Relaxed structures from a DFT study of Al(hfac)(CH3)2 adsorbed on Rh(211)

They can include metastable forms and reference structures, such as a clean host or a free molecule. Learned potentials proposed many of the starting structures, and made any amorphous part.

A slab (AlC7F6H7O2Rh120), relaxed in rev-vdW-DF2 with the first 60 atoms held:
143
Lattice="13.4753 0 0 -2.6951 13.2031 0 0 0 27.5" pbc="T T F"
Rh 6.738 0 6
Rh -0.27 1.32 6
Rh 6.199 2.641 6
Rh -0.808 3.961 6
Rh 5.66 5.281 6
Rh -1.347 6.601 6
Rh 5.121 7.922 6
Rh -1.887 9.242 6
Rh 4.582 10.562 6
Rh -2.426 11.883 6
Rh 2.156 0.44 6.778
Rh 8.624 1.76 6.778
Rh 1.617 3.081 6.778
Rh 8.085 4.401 6.778
Rh 1.078 5.721 6.778
Rh 7.546 7.042 6.778
Rh 0.539 8.362 6.778
Rh 7.007 9.682 6.778
Rh 0 11.002 6.778
Rh 6.468 12.323 6.778
Rh 11.05 0.88 7.556
Rh 4.043 2.2 7.556
Rh 10.511 3.521 7.556
Rh 3.504 4.841 7.556
Rh 9.972 6.161 7.556
Rh 2.965 7.482 7.556
Rh 9.433 8.802 7.556
Rh 2.426 10.122 7.556
Rh 8.894 11.443 7.556
Rh 1.887 12.763 7.556
Rh 0 0 8.334
Rh 6.468 1.32 8.334
Rh -0.539 2.641 8.334
Rh 5.929 3.961 8.334
Rh -1.078 5.281 8.334
Rh 5.39 6.601 8.334
Rh -1.617 7.922 8.334
Rh 4.851 9.242 8.334
Rh -2.156 10.562 8.334
Rh 4.312 11.883 8.334
Rh 8.894 0.44 9.112
Rh 1.887 1.76 9.112
Rh 8.355 3.081 9.112
Rh 1.347 4.401 9.112
Rh 7.816 5.721 9.112
Rh 0.808 7.042 9.112
Rh 7.277 8.362 9.112
Rh 0.27 9.682 9.112
Rh 6.738 11.002 9.112
Rh -0.269 12.323 9.112
Rh 4.312 0.88 9.89
Rh 10.78 2.2 9.89
Rh 3.773 3.521 9.89
Rh 10.241 4.841 9.89
Rh 3.234 6.161 9.89
Rh 9.702 7.482 9.89
Rh 2.695 8.802 9.89
Rh 9.163 10.122 9.89
Rh 2.156 11.443 9.89
Rh 8.624 12.763 9.89
Rh 5.638 5.278 10.648
Rh 5.098 7.918 10.65
Rh 11.573 9.234 10.647
Rh 4.558 10.562 10.65
Rh 13.192 1.321 10.652
Rh 6.18 2.635 10.652
Rh 12.657 3.954 10.662
Rh 12.114 6.591 10.657
Rh 11.033 11.879 10.653
Rh 4.016 13.202 10.666
Rh 2.128 0.448 11.421
Rh 8.6 1.755 11.388
Rh 1.593 3.06 11.441
Rh 8.061 4.395 11.387
Rh 1.058 5.711 11.393
Rh 7.513 7.035 11.391
Rh 0.512 8.35 11.395
Rh 6.971 9.675 11.39
Rh -0.03 11.006 11.399
Rh 6.431 12.317 11.391
Rh 11.043 0.878 12.177
Rh 4.021 2.205 12.188
Rh 10.512 3.521 12.179
Rh 3.505 4.825 12.202
Rh 9.977 6.16 12.177
Rh 2.969 7.48 12.176
Rh 9.432 8.8 12.173
Rh 2.418 10.135 12.183
Rh 8.887 11.441 12.175
Rh 1.879 12.799 12.214
Rh 6.468 1.335 13.036
Rh 12.931 2.631 13.035
Rh 5.965 3.969 12.999
Rh -1.062 5.272 13.043
Rh 5.387 6.604 13.025
Rh -1.615 7.915 13.036
Rh 4.854 9.254 13.027
Rh 11.31 10.543 13.016
Rh 4.307 11.894 13.039
Rh 10.76 13.187 13.004
Rh 8.877 0.442 13.692
Rh 8.349 3.083 13.691
Rh 1.343 4.392 13.749
Rh 7.814 5.723 13.689
Rh 0.797 7.037 13.703
Rh 7.264 8.359 13.687
Rh 0.253 9.665 13.69
Rh 6.723 11.003 13.686
Rh -0.281 12.289 13.682
Rh 1.764 1.672 13.918
Rh 10.716 2.195 14.416
Rh 3.83 3.552 14.401
Rh 10.191 4.831 14.415
Rh 9.646 7.471 14.413
Rh 2.642 8.812 14.407
Rh 9.1 10.104 14.409
Rh 2.105 11.411 14.415
Rh 8.555 12.74 14.416
Rh 4.218 0.902 14.523
Rh 3.185 6.195 14.456
H 5.066 7.397 15.932
C 1.641 1.252 16.06
F -1.656 12.103 16.144
C 4.243 6.706 16.162
C 3.075 0.9 16.335
Al 1.978 3.972 16.275
F 12.892 0.365 16.396
C 4.058 1.92 16.499
O 1.147 2.42 16.547
O 3.732 3.253 16.487
C 0.738 0.139 16.618
H 4.644 5.769 16.577
H 0.573 13.134 16.806
F 6.345 2.433 16.912
H 3.528 7.169 16.86
H 1.142 6.271 17.147
F 5.686 0.381 17.313
C 5.306 1.682 17.334
C 1.435 5.311 17.595
F 0.885 0.074 17.967
H 0.569 4.906 18.141
H 2.246 5.495 18.317
F 5.073 2.012 18.632

A slab (AlC7F6H7O2Rh120), relaxed in rev-vdW-DF2 with the first 60 atoms held:
143
Lattice="13.4753 0 0 -2.6951 13.2031 0 0 0 27.5" pbc="T T F"
Rh 6.738 0 6
Rh -0.27 1.32 6
Rh 6.199 2.641 6
Rh -0.808 3.961 6
Rh 5.66 5.281 6
Rh -1.347 6.601 6
Rh 5.121 7.922 6
Rh -1.887 9.242 6
Rh 4.582 10.562 6
Rh -2.426 11.883 6
Rh 2.156 0.44 6.778
Rh 8.624 1.76 6.778
Rh 1.617 3.081 6.778
Rh 8.085 4.401 6.778
Rh 1.078 5.721 6.778
Rh 7.546 7.042 6.778
Rh 0.539 8.362 6.778
Rh 7.007 9.682 6.778
Rh 0 11.002 6.778
Rh 6.468 12.323 6.778
Rh 11.05 0.88 7.556
Rh 4.043 2.2 7.556
Rh 10.511 3.521 7.556
Rh 3.504 4.841 7.556
Rh 9.972 6.161 7.556
Rh 2.965 7.482 7.556
Rh 9.433 8.802 7.556
Rh 2.426 10.122 7.556
Rh 8.894 11.443 7.556
Rh 1.887 12.763 7.556
Rh 0 0 8.334
Rh 6.468 1.32 8.334
Rh -0.539 2.641 8.334
Rh 5.929 3.961 8.334
Rh -1.078 5.281 8.334
Rh 5.39 6.601 8.334
Rh -1.617 7.922 8.334
Rh 4.851 9.242 8.334
Rh -2.156 10.562 8.334
Rh 4.312 11.883 8.334
Rh 8.894 0.44 9.112
Rh 1.887 1.76 9.112
Rh 8.355 3.081 9.112
Rh 1.347 4.401 9.112
Rh 7.816 5.721 9.112
Rh 0.808 7.042 9.112
Rh 7.277 8.362 9.112
Rh 0.27 9.682 9.112
Rh 6.738 11.002 9.112
Rh -0.269 12.323 9.112
Rh 4.312 0.88 9.89
Rh 10.78 2.2 9.89
Rh 3.773 3.521 9.89
Rh 10.241 4.841 9.89
Rh 3.234 6.161 9.89
Rh 9.702 7.482 9.89
Rh 2.695 8.802 9.89
Rh 9.163 10.122 9.89
Rh 2.156 11.443 9.89
Rh 8.624 12.763 9.89
Rh 5.109 7.92 10.648
Rh 4.565 10.557 10.65
Rh 13.181 1.316 10.655
Rh 6.18 2.637 10.652
Rh 12.643 3.958 10.66
Rh 5.643 5.28 10.65
Rh 12.108 6.598 10.657
Rh 11.566 9.236 10.66
Rh 11.025 11.877 10.656
Rh 4.024 13.2 10.651
Rh 2.121 0.432 11.393
Rh 8.595 1.76 11.394
Rh 1.582 3.078 11.393
Rh 8.06 4.396 11.394
Rh 1.043 5.723 11.413
Rh 7.522 7.035 11.394
Rh 0.507 8.347 11.412
Rh 6.982 9.672 11.393
Rh -0.034 10.99 11.393
Rh 6.442 12.317 11.389
Rh 11.043 0.898 12.194
Rh 4.038 2.2 12.173
Rh 10.506 3.545 12.223
Rh 3.501 4.845 12.168
Rh 9.977 6.164 12.19
Rh 2.953 7.48 12.177
Rh 9.437 8.779 12.223
Rh 2.425 10.119 12.168
Rh 8.895 11.425 12.195
Rh 1.883 12.763 12.174
Rh -0.002 0.003 13.036
Rh 6.463 1.32 13.036
Rh -0.533 2.645 13.036
Rh 5.925 3.962 13.034
Rh -1.079 5.282 13.016
Rh 5.385 6.607 13.035
Rh 11.855 7.926 13.016
Rh 4.846 9.246 13.034
Rh -2.151 10.567 13.035
Rh 4.311 11.886 13.034
Rh 8.873 0.431 13.686
Rh 1.876 1.758 13.693
Rh 8.325 3.065 13.687
Rh 1.351 4.391 13.688
Rh 7.777 5.714 13.673
Rh 7.241 8.367 13.686
Rh 0.269 9.694 13.688
Rh 6.715 11.006 13.686
Rh -0.28 12.323 13.693
Rh 0.8 7.041 13.795
Rh 4.257 0.869 14.411
Rh 10.728 2.165 14.428
Rh 3.726 3.505 14.409
Rh 3.217 6.143 14.41
Rh 2.672 8.813 14.411
Rh 9.101 10.135 14.429
Rh 2.107 11.439 14.41
Rh 8.556 12.75 14.413
Rh 10.152 4.808 14.508
Rh 9.605 7.479 14.511
C 0.238 6.932 15.839
H -0.554 7.704 15.789
H -0.07 5.869 15.853
H 8.268 5.821 16.436
C 9.337 6.042 16.377
H 1.076 7.176 16.501
C 10.229 4.905 16.608
C 9.71 7.435 16.614
F 8.318 3.458 16.889
F 7.383 8.017 16.885
F 10.31 2.551 17.062
O 11.487 5.074 17.071
O 10.931 7.775 17.082
F 8.858 9.635 17.051
C 9.589 3.692 17.29
C 8.643 8.302 17.287
Al -1.246 6.632 17.471
F 9.559 3.862 18.633
F 8.679 8.144 18.632
C -0.247 6.842 19.118
H 0.557 6.096 19.205
H 0.211 7.84 19.188
H -0.911 6.72 19.987

A slab (AlC7F6H7O2Rh120), relaxed in rev-vdW-DF2 with the first 60 atoms held:
143
Lattice="13.4753 0 0 -2.6951 13.2031 0 0 0 27.5" pbc="T T F"
Rh 6.738 0 6
Rh -0.27 1.32 6
Rh 6.199 2.641 6
Rh -0.808 3.961 6
Rh 5.66 5.281 6
Rh -1.347 6.601 6
Rh 5.121 7.922 6
Rh -1.887 9.242 6
Rh 4.582 10.562 6
Rh -2.426 11.883 6
Rh 2.156 0.44 6.778
Rh 8.624 1.76 6.778
Rh 1.617 3.081 6.778
Rh 8.085 4.401 6.778
Rh 1.078 5.721 6.778
Rh 7.546 7.042 6.778
Rh 0.539 8.362 6.778
Rh 7.007 9.682 6.778
Rh 0 11.002 6.778
Rh 6.468 12.323 6.778
Rh 11.05 0.88 7.556
Rh 4.043 2.2 7.556
Rh 10.511 3.521 7.556
Rh 3.504 4.841 7.556
Rh 9.972 6.161 7.556
Rh 2.965 7.482 7.556
Rh 9.433 8.802 7.556
Rh 2.426 10.122 7.556
Rh 8.894 11.443 7.556
Rh 1.887 12.763 7.556
Rh 0 0 8.334
Rh 6.468 1.32 8.334
Rh -0.539 2.641 8.334
Rh 5.929 3.961 8.334
Rh -1.078 5.281 8.334
Rh 5.39 6.601 8.334
Rh -1.617 7.922 8.334
Rh 4.851 9.242 8.334
Rh -2.156 10.562 8.334
Rh 4.312 11.883 8.334
Rh 8.894 0.44 9.112
Rh 1.887 1.76 9.112
Rh 8.355 3.081 9.112
Rh 1.347 4.401 9.112
Rh 7.816 5.721 9.112
Rh 0.808 7.042 9.112
Rh 7.277 8.362 9.112
Rh 0.27 9.682 9.112
Rh 6.738 11.002 9.112
Rh -0.269 12.323 9.112
Rh 4.312 0.88 9.89
Rh 10.78 2.2 9.89
Rh 3.773 3.521 9.89
Rh 10.241 4.841 9.89
Rh 3.234 6.161 9.89
Rh 9.702 7.482 9.89
Rh 2.695 8.802 9.89
Rh 9.163 10.122 9.89
Rh 2.156 11.443 9.89
Rh 8.624 12.763 9.89
Rh 13.187 1.313 10.647
Rh 12.649 3.954 10.644
Rh 12.109 6.6 10.646
Rh 11.57 9.238 10.649
Rh 11.03 11.877 10.65
Rh 6.176 2.639 10.661
Rh 5.642 5.278 10.659
Rh 5.097 7.917 10.656
Rh 4.557 10.557 10.654
Rh 4.02 13.2 10.653
Rh 2.125 0.44 11.393
Rh 8.591 1.757 11.397
Rh 1.589 3.08 11.405
Rh 8.064 4.396 11.394
Rh 1.056 5.698 11.439
Rh 7.517 7.032 11.399
Rh 0.513 8.342 11.401
Rh 6.974 9.673 11.393
Rh -0.028 10.995 11.387
Rh 6.432 12.317 11.393
Rh 11.044 0.88 12.174
Rh 4.038 2.227 12.203
Rh 10.514 3.525 12.186
Rh 3.508 4.846 12.182
Rh 9.972 6.159 12.188
Rh 2.971 7.459 12.214
Rh 9.429 8.8 12.176
Rh 2.423 10.105 12.186
Rh 8.888 11.441 12.174
Rh 1.884 12.776 12.18
Rh 6.468 1.331 13.035
Rh 12.932 2.628 13.015
Rh 5.946 3.976 13.033
Rh -1.081 5.292 12.977
Rh 5.4 6.6 13.03
Rh 11.853 7.936 13.031
Rh 4.86 9.243 13.029
Rh 11.316 10.565 13.034
Rh 4.311 11.886 13.036
Rh 10.769 13.193 13.028
Rh 8.875 0.438 13.693
Rh 1.866 1.729 13.678
Rh 8.364 3.093 13.706
Rh 7.83 5.718 13.708
Rh 0.789 7.065 13.708
Rh 7.27 8.361 13.697
Rh 0.246 9.69 13.686
Rh 6.724 11.001 13.69
Rh -0.289 12.314 13.683
Rh 1.305 4.377 13.75
Rh 4.26 0.844 14.411
Rh 10.725 2.162 14.407
Rh 9.648 7.494 14.416
Rh 2.647 8.846 14.418
Rh 9.107 10.116 14.413
Rh 2.092 11.444 14.406
Rh 8.565 12.746 14.412
Rh 3.679 3.506 14.466
Rh 10.252 4.846 14.479
Rh 3.19 6.213 14.495
H 12.168 5.733 15.374
H 11.896 3.916 15.935
O 1.235 3.813 16.016
C 11.837 5.003 16.149
C 2.61 3.752 16.249
C 3.307 5.033 16.416
C 2.601 6.306 16.519
O 1.26 6.422 16.669
H 4.319 4.995 16.827
F 2.402 1.467 16.936
H 11.132 5.334 16.919
Al 0.23 4.985 17.031
F 2.868 8.648 16.954
F 4.66 7.39 17.119
C 2.971 2.654 17.248
F 4.318 2.467 17.318
C 3.324 7.396 17.306
F 2.558 2.965 18.506
F 3.094 7.275 18.633
C 0.04 4.641 18.945
H -0.293 3.611 19.147
H -0.712 5.322 19.375
H 0.983 4.802 19.488

A slab (AlC7F6H7O2Rh120), relaxed in rev-vdW-DF2 with the first 60 atoms held:
143
Lattice="13.4753 0 0 -2.6951 13.2031 0 0 0 27.5" pbc="T T F"
Rh 6.738 0 6
Rh -0.27 1.32 6
Rh 6.199 2.641 6
Rh -0.808 3.961 6
Rh 5.66 5.281 6
Rh -1.347 6.601 6
Rh 5.121 7.922 6
Rh -1.887 9.242 6
Rh 4.582 10.562 6
Rh -2.426 11.883 6
Rh 2.156 0.44 6.778
Rh 8.624 1.76 6.778
Rh 1.617 3.081 6.778
Rh 8.085 4.401 6.778
Rh 1.078 5.721 6.778
Rh 7.546 7.042 6.778
Rh 0.539 8.362 6.778
Rh 7.007 9.682 6.778
Rh 0 11.002 6.778
Rh 6.468 12.323 6.778
Rh 11.05 0.88 7.556
Rh 4.043 2.2 7.556
Rh 10.511 3.521 7.556
Rh 3.504 4.841 7.556
Rh 9.972 6.161 7.556
Rh 2.965 7.482 7.556
Rh 9.433 8.802 7.556
Rh 2.426 10.122 7.556
Rh 8.894 11.443 7.556
Rh 1.887 12.763 7.556
Rh 0 0 8.334
Rh 6.468 1.32 8.334
Rh -0.539 2.641 8.334
Rh 5.929 3.961 8.334
Rh -1.078 5.281 8.334
Rh 5.39 6.601 8.334
Rh -1.617 7.922 8.334
Rh 4.851 9.242 8.334
Rh -2.156 10.562 8.334
Rh 4.312 11.883 8.334
Rh 8.894 0.44 9.112
Rh 1.887 1.76 9.112
Rh 8.355 3.081 9.112
Rh 1.347 4.401 9.112
Rh 7.816 5.721 9.112
Rh 0.808 7.042 9.112
Rh 7.277 8.362 9.112
Rh 0.27 9.682 9.112
Rh 6.738 11.002 9.112
Rh -0.269 12.323 9.112
Rh 4.312 0.88 9.89
Rh 10.78 2.2 9.89
Rh 3.773 3.521 9.89
Rh 10.241 4.841 9.89
Rh 3.234 6.161 9.89
Rh 9.702 7.482 9.89
Rh 2.695 8.802 9.89
Rh 9.163 10.122 9.89
Rh 2.156 11.443 9.89
Rh 8.624 12.763 9.89
Rh 13.183 1.323 10.647
Rh 12.647 3.955 10.649
Rh 12.109 6.585 10.632
Rh 11.566 9.236 10.646
Rh 11.024 11.895 10.627
Rh 6.177 2.639 10.653
Rh 5.64 5.279 10.655
Rh 5.101 7.914 10.655
Rh 4.567 10.557 10.657
Rh 4.014 13.197 10.664
Rh 2.127 0.428 11.394
Rh 8.589 1.754 11.397
Rh 1.589 3.076 11.393
Rh 8.054 4.399 11.398
Rh 1.05 5.72 11.393
Rh 7.522 7.042 11.405
Rh 0.509 8.361 11.406
Rh 6.989 9.676 11.4
Rh -0.027 10.993 11.398
Rh 6.44 12.315 11.395
Rh 11.043 0.879 12.178
Rh 4.045 2.193 12.183
Rh 10.505 3.532 12.181
Rh 3.506 4.854 12.183
Rh 9.968 6.181 12.198
Rh 2.962 7.499 12.211
Rh 9.435 8.804 12.196
Rh 2.436 10.122 12.192
Rh 8.896 11.434 12.196
Rh 1.888 12.735 12.213
Rh 13.456 0.025 13.011
Rh 6.465 1.324 13.04
Rh 12.931 2.646 13.035
Rh 5.931 3.966 13.033
Rh -1.074 5.272 13.023
Rh 5.406 6.615 13.041
Rh 11.862 7.895 13.012
Rh 4.874 9.246 13.017
Rh 11.304 10.6 12.989
Rh 4.303 11.886 13.016
Rh 8.877 0.438 13.693
Rh 1.869 1.761 13.69
Rh 8.338 3.084 13.693
Rh 1.341 4.393 13.693
Rh 7.806 5.726 13.703
Rh 0.8 7.003 13.692
Rh 7.309 8.372 13.721
Rh 0.24 9.661 13.661
Rh 6.72 11.006 13.701
Rh -0.288 12.356 13.676
Rh 4.246 0.879 14.429
Rh 10.719 2.194 14.413
Rh 3.718 3.505 14.412
Rh 10.184 4.814 14.411
Rh 3.189 6.137 14.421
Rh 8.555 12.777 14.41
Rh 9.756 7.47 14.534
Rh 2.674 8.748 14.498
Rh 9.17 10.17 14.521
Rh 1.917 11.414 14.651
Al 11.441 9.296 15.161
O -0.346 9.66 15.774
O 3.523 10.993 15.964
C 0.838 10.31 16.173
H 11.294 6.463 16.412
C 10.802 7.447 16.411
C 1.915 9.295 16.441
C 3.261 9.779 16.394
C 9.999 10.626 16.441
H 10.086 11.722 16.48
F 5.583 9.271 16.655
H 11.566 8.109 16.886
H 1.659 8.406 17.028
H 10.912 10.271 16.973
F -0.462 12.148 16.999
H 9.939 7.469 17.094
H 9.157 10.266 17.053
C 4.365 9.121 17.215
C 0.477 11.229 17.346
F 4.144 7.793 17.39
F 1.537 11.882 17.851
F 4.416 9.685 18.45
F -0.068 10.493 18.368
